Relaxed structures from a DFT study of these cases:
- I in place of one Ti atom 1.1 Å below the Si/Ti-terminated Ti5Si3(0001) surface
- I in place of one Ti atom 3.8 Å below the Si/Ti-terminated Ti5Si3(0001) surface
- I in place of one Ti atom 5.1 Å below the Si/Ti-terminated Ti5Si3(0001) surface

They can include metastable forms, forms that only their symmetry keeps from distorting, and reference structures, such as a clean host or a free molecule. Many lattices were held, and may come from another functional. Learned potentials proposed many of the starting structures, and made any amorphous part.

A slab (1 I, 18 Si and 27 Ti atoms), relaxed in rev-vdW-DF2 with the first 16 atoms held:
46
Lattice="7.4436 0 0 -3.7218 6.4463 0 0 0 26.3" pbc="T T F"
Si 2.915 0 5.5
Ti 5.585 0 5.5
Ti 0.929 1.609 5.5
Si -1.458 2.524 5.5
Si 2.264 3.922 5.5
Ti -2.793 4.837 5.5
Ti 3.722 2.149 6.776
Ti 0 4.298 6.776
Ti 1.858 0 8.052
Si 4.529 0 8.052
Ti -0.929 1.609 8.052
Si 1.458 2.524 8.052
Si -2.264 3.922 8.052
Ti 2.793 4.837 8.052
Ti 3.722 2.149 9.328
Ti 0 4.298 9.328
Si 2.919 0 10.589
Ti 5.598 0 10.622
Ti 0.922 1.6 10.601
Si -1.461 2.531 10.61
Si 2.26 3.915 10.61
Ti 4.644 4.846 10.601
Ti 3.721 2.141 11.877
Ti 0 4.305 11.877
Ti 1.834 0 13.104
Si 1.457 2.525 13.143
Si 5.178 3.921 13.143
Si 4.502 0 13.199
Ti 6.51 1.601 13.165
Ti 2.788 4.845 13.165
Ti 3.73 2.187 14.449
Ti 0.008 4.259 14.449
Si 2.937 0 15.587
Ti 5.644 -0.001 15.658
Ti 0.896 1.588 15.655
Ti 4.617 4.857 15.656
Si 5.949 2.568 15.838
Si 2.227 3.877 15.837
Ti 3.687 1.951 17.136
Ti -0.035 4.494 17.136
Si 1.53 2.771 18.057
Si 5.253 3.674 18.057
Si 4.768 0 18.239
Ti -0.751 1.537 18.171
Ti 2.97 4.907 18.17
I -3.272 6.443 20.167

A slab (1 I, 18 Si and 27 Ti atoms), relaxed in rev-vdW-DF2 with the first 16 atoms held:
46
Lattice="7.4436 0 0 -3.7218 6.4463 0 0 0 26.3" pbc="T T F"
Si 2.915 0 5.5
Ti 5.585 0 5.5
Ti 0.929 1.609 5.5
Si -1.458 2.524 5.5
Si 2.264 3.922 5.5
Ti -2.793 4.837 5.5
Ti 3.722 2.149 6.776
Ti 0 4.298 6.776
Ti 1.858 0 8.052
Si 4.529 0 8.052
Ti -0.929 1.609 8.052
Si 1.458 2.524 8.052
Si -2.264 3.922 8.052
Ti 2.793 4.837 8.052
Ti 3.722 2.149 9.328
Ti 0 4.298 9.328
Si 2.922 0 10.593
Ti 5.599 0.002 10.613
Ti 0.921 1.6 10.61
Si 5.979 2.534 10.618
Si 2.261 3.916 10.603
Ti -2.799 4.85 10.588
Ti 3.712 2.139 11.879
Ti 0.008 4.308 11.878
Ti 1.842 0 13.131
Si 5.175 3.917 13.095
Ti 2.792 4.85 13.15
Si 4.51 0.005 13.175
Ti 6.507 1.619 13.189
Si 1.462 2.536 13.157
Ti 3.738 2.172 14.482
Ti -0.022 4.277 14.46
Ti 5.598 0.03 15.65
Ti 0.873 1.546 15.613
Ti -2.758 4.821 15.559
Si 2.98 0.007 15.652
Si 2.259 3.914 15.693
Si -1.474 2.578 15.863
Ti 0.191 4.323 17.196
Ti 3.446 2.183 17.282
Si -2.11 6.374 17.736
Ti 3.022 5.162 17.915
Ti -0.534 1.664 18.111
Si -2.159 3.859 18.077
Si 4.783 0.215 18.177
I 1.686 3.113 19.479

A slab (1 I, 18 Si and 27 Ti atoms), relaxed in rev-vdW-DF2 with the first 16 atoms held:
46
Lattice="7.4436 0 0 -3.7218 6.4463 0 0 0 26.3" pbc="T T F"
Si 2.915 0 5.5
Ti 5.585 0 5.5
Ti 0.929 1.609 5.5
Si -1.458 2.524 5.5
Si 2.264 3.922 5.5
Ti -2.793 4.837 5.5
Ti 3.722 2.149 6.776
Ti 0 4.298 6.776
Ti 1.858 0 8.052
Si 4.529 0 8.052
Ti -0.929 1.609 8.052
Si 1.458 2.524 8.052
Si -2.264 3.922 8.052
Ti 2.793 4.837 8.052
Ti 3.722 2.149 9.328
Ti 0 4.298 9.328
Ti 5.598 0.004 10.6
Ti 0.927 1.597 10.6
Si -1.452 2.536 10.604
Si 2.252 3.921 10.605
Ti 4.642 4.845 10.601
Si -0.8 6.436 10.605
Ti 3.722 2.149 11.856
Ti 0 4.297 11.912
Ti 1.84 0.015 13.135
Ti 6.511 1.584 13.133
Ti 2.816 4.845 13.135
Si 1.44 2.551 13.159
Si -2.231 3.923 13.161
Si 0.793 6.417 13.16
Ti 3.722 2.148 14.351
Ti 0.002 4.297 14.648
Si 2.911 0.09 15.604
Si 5.91 2.474 15.601
Si 2.348 3.88 15.605
Ti 0.905 1.582 15.685
Ti -2.801 4.872 15.686
Ti 1.9 6.437 15.685
Ti 3.725 2.148 17.06
I 0.003 4.295 17.596
Ti -0.859 1.624 18.05
Ti 2.744 4.884 18.056
Ti -1.876 6.377 18.055
Si 4.58 0.303 18.53
Si 1.699 2.328 18.528
Si 4.894 3.813 18.525

A slab (1 I, 18 Si and 27 Ti atoms), relaxed in rev-vdW-DF2 with the first 16 atoms held:
46
Lattice="7.4436 0 0 -3.7218 6.4463 0 0 0 26.3" pbc="T T F"
Si 2.915 0 5.5
Ti 5.585 0 5.5
Ti 0.929 1.609 5.5
Si -1.458 2.524 5.5
Si 2.264 3.922 5.5
Ti -2.793 4.837 5.5
Ti 3.722 2.149 6.776
Ti 0 4.298 6.776
Ti 1.858 0 8.052
Si 4.529 0 8.052
Ti -0.929 1.609 8.052
Si 1.458 2.524 8.052
Si -2.264 3.922 8.052
Ti 2.793 4.837 8.052
Ti 3.722 2.149 9.328
Ti 0 4.298 9.328
Ti 5.598 0.018 10.614
Ti 0.922 1.591 10.581
Si -1.448 2.563 10.628
Si 2.232 3.918 10.626
Ti 4.623 4.856 10.556
Si -0.802 6.426 10.589
Ti 3.729 2.114 11.827
Ti 0.003 4.34 12.004
Si 1.55 2.466 13.013
Si 5.018 3.923 12.981
Ti 1.819 0.009 13.158
Si 4.557 0.1 13.156
Ti -0.925 1.648 13.217
Ti 2.766 4.876 13.201
Ti 3.7 2.182 14.456
I -0.146 4.111 14.572
Ti -2.774 4.893 15.678
Ti 5.671 0.008 15.797
Si 2.929 0.177 15.814
Ti 0.862 1.617 15.764
Si 2.396 3.888 15.832
Si 5.733 2.465 15.988
Ti 0.015 4.387 17.181
Ti 3.612 2.142 17.347
Ti 1.71 0.04 18.057
Ti 2.762 4.87 18.146
Ti 6.454 1.637 18.225
Si -2.282 3.957 18.268
Si 4.513 0.012 18.43
Si 1.357 2.555 18.405

A slab (1 I, 18 Si and 27 Ti atoms), relaxed in rev-vdW-DF2 with the first 16 atoms held:
46
Lattice="7.4436 0 0 -3.7218 6.4463 0 0 0 26.3" pbc="T T F"
Si 2.915 0 5.5
Ti 5.585 0 5.5
Ti 0.929 1.609 5.5
Si -1.458 2.524 5.5
Si 2.264 3.922 5.5
Ti -2.793 4.837 5.5
Ti 3.722 2.149 6.776
Ti 0 4.298 6.776
Ti 1.858 0 8.052
Si 4.529 0 8.052
Ti -0.929 1.609 8.052
Si 1.458 2.524 8.052
Si -2.264 3.922 8.052
Ti 2.793 4.837 8.052
Ti 3.722 2.149 9.328
Ti 0 4.298 9.328
Si 2.913 0 10.566
Ti 5.585 0 10.634
Ti 0.905 1.592 10.559
Si -1.468 2.549 10.631
Si 2.254 3.897 10.63
Ti 4.627 4.855 10.559
Ti 3.741 2.087 11.913
Ti 0.02 4.359 11.913
Ti -0.928 1.676 13.101
Si 1.546 2.592 13.1
Si -2.176 3.855 13.099
Ti 2.793 4.77 13.1
Si 4.571 0 13.237
I -2.931 6.446 14.179
Ti 3.878 2.152 14.571
Ti 0.156 4.294 14.571
Ti 5.832 0 15.734
Si -1.268 2.515 15.837
Si 2.453 3.931 15.838
Si 3.285 0 16.125
Ti 1.185 1.691 16.167
Ti -2.537 4.756 16.169
Ti 3.94 2.249 17.374
Ti 0.216 4.198 17.374
Si 4.776 0 18.288
Ti -0.683 1.61 18.27
Ti 3.038 4.835 18.271
Ti 2.122 0 18.412
Si 1.692 2.508 18.662
Si -2.03 3.938 18.664

A slab (1 I, 18 Si and 27 Ti atoms), relaxed in rev-vdW-DF2 with the first 16 atoms held:
46
Lattice="7.4436 0 0 -3.7218 6.4463 0 0 0 26.3" pbc="T T F"
Si 2.915 0 5.5
Ti 5.585 0 5.5
Ti 0.929 1.609 5.5
Si -1.458 2.524 5.5
Si 2.264 3.922 5.5
Ti -2.793 4.837 5.5
Ti 3.722 2.149 6.776
Ti 0 4.298 6.776
Ti 1.858 0 8.052
Si 4.529 0 8.052
Ti -0.929 1.609 8.052
Si 1.458 2.524 8.052
Si -2.264 3.922 8.052
Ti 2.793 4.837 8.052
Ti 3.722 2.149 9.328
Ti 0 4.298 9.328
Ti 0.942 1.696 10.443
Ti 4.664 4.751 10.441
Si 2.99 0 10.54
Si 5.947 2.514 10.65
Si 2.225 3.933 10.65
Ti 5.582 0 10.689
Ti 3.657 2.196 11.973
Ti -0.065 4.25 11.973
I -3.258 6.445 12.379
Si 4.316 0 13.221
Ti 6.26 1.694 13.469
Si 1.3 2.572 13.479
Si 5.021 3.873 13.483
Ti 2.538 4.753 13.473
Ti 3.496 2.048 14.638
Ti -0.224 4.397 14.638
Si 5.732 2.566 15.902
Si 2.01 3.878 15.905
Ti 1.645 6.445 15.858
Ti 0.664 1.575 15.997
Ti 4.386 4.87 16
Si 2.726 -0.001 16.061
Ti 3.491 2.208 17.398
Ti -0.234 4.237 17.398
Ti 6.269 1.617 18.3
Ti 2.547 4.827 18.302
Ti -2.049 6.445 18.406
Si 0.592 6.445 18.421
Si 1.206 2.479 18.568
Si 4.927 3.966 18.573
